Relaxed crystal structures

GdCo2Ga3 (P6/mmm), relaxed in r2SCAN:
{"group": "P6/mmm", "cell": {"a": 8.982, "c": 4.007}, "sites": [["Gd", "1a", 0, 0, 0], ["Gd", "2d", "1/3", "2/3", 0.5], ["Co", "6l", 0.1815, 0.363, 0], ["Ga", "3f", 0.5, 0, 0], ["Ga", "6k", 0.29, 0, 0.5]]}

Gd2Ru5Ga9 (I4/mmm), relaxed in r2SCAN:
{"group": "I4/mmm", "cell": {"a": 6.14, "c": 13.463}, "sites": [["Gd", "4c", 0, 0.5, 0], ["Ru", "2b", 0, 0, 0.5], ["Ru", "4d", 0, 0.5, 0.25], ["Ru", "4e", 0, 0, 0.1793], ["Ga", "2a", 0, 0, 0], ["Ga", "16m", 0.2911, 0.2911, 0.15]]}

Gd2Os5Ga9 (I4/mmm), relaxed in r2SCAN:
{"group": "I4/mmm", "cell": {"a": 6.144, "c": 13.512}, "sites": [["Gd", "4c", 0, 0.5, 0], ["Os", "2b", 0, 0, 0.5], ["Os", "4d", 0, 0.5, 0.25], ["Os", "4e", 0, 0, 0.1787], ["Ga", "2a", 0, 0, 0], ["Ga", "16m", 0.2922, 0.2922, 0.1486]]}

Gd2Co2Ru3Ga9 (I4/mmm), relaxed in r2SCAN:
{"group": "I4/mmm", "cell": {"a": 6.101, "c": 13.293}, "sites": [["Gd", "4c", 0, 0.5, 0], ["Ru", "2b", 0, 0, 0.5], ["Co", "4d", 0, 0.5, 0.25], ["Ru", "4e", 0, 0, 0.1825], ["Ga", "2a", 0, 0, 0], ["Ga", "16m", 0.2919, 0.2919, 0.1536]]}

Gd2Ru3Ir2Ga9 (I4/mmm), relaxed in r2SCAN:
{"group": "I4/mmm", "cell": {"a": 6.169, "c": 13.459}, "sites": [["Gd", "4c", 0, 0.5, 0], ["Ru", "2b", 0, 0, 0.5], ["Ir", "4d", 0, 0.5, 0.25], ["Ru", "4e", 0, 0, 0.1798], ["Ga", "2a", 0, 0, 0], ["Ga", "16m", 0.2908, 0.2908, 0.1494]]}

Gd2Fe2Ru3Ga9 (I4/mmm), relaxed in r2SCAN:
{"group": "I4/mmm", "cell": {"a": 6.144, "c": 13.297}, "sites": [["Gd", "4c", 0, 0.5, 0], ["Ru", "2b", 0, 0, 0.5], ["Fe", "4d", 0, 0.5, 0.25], ["Ru", "4e", 0, 0, 0.1815], ["Ga", "2a", 0, 0, 0], ["Ga", "16m", 0.2919, 0.2919, 0.1531]]}

Gd2Ru3Os2Ga9 (I4/mmm), relaxed in r2SCAN:
{"group": "I4/mmm", "cell": {"a": 6.153, "c": 13.458}, "sites": [["Gd", "4c", 0, 0.5, 0], ["Ru", "2b", 0, 0, 0.5], ["Os", "4d", 0, 0.5, 0.25], ["Ru", "4e", 0, 0, 0.179], ["Ga", "2a", 0, 0, 0], ["Ga", "16m", 0.2912, 0.2912, 0.1491]]}

Gd2Ru3Os2Ga9 (I4mm), relaxed in r2SCAN:
{"group": "I4mm", "cell": {"a": 6.141, "c": 13.473}, "sites": [["Gd", "4b", 0, 0.5, 0], ["Os", "2a", 0, 0, 0.5006], ["Os", "2a", 0, 0, 0.1788], ["Ru", "2a", 0, 0, 0.8213], ["Ru", "4b", 0, 0.5, 0.2501], ["Ga", "2a", 0, 0, -0.0007], ["Ga", "8c", 0.2917, 0.2917, 0.15], ["Ga", "8c", 0.2914, 0.2914, 0.8502]]}
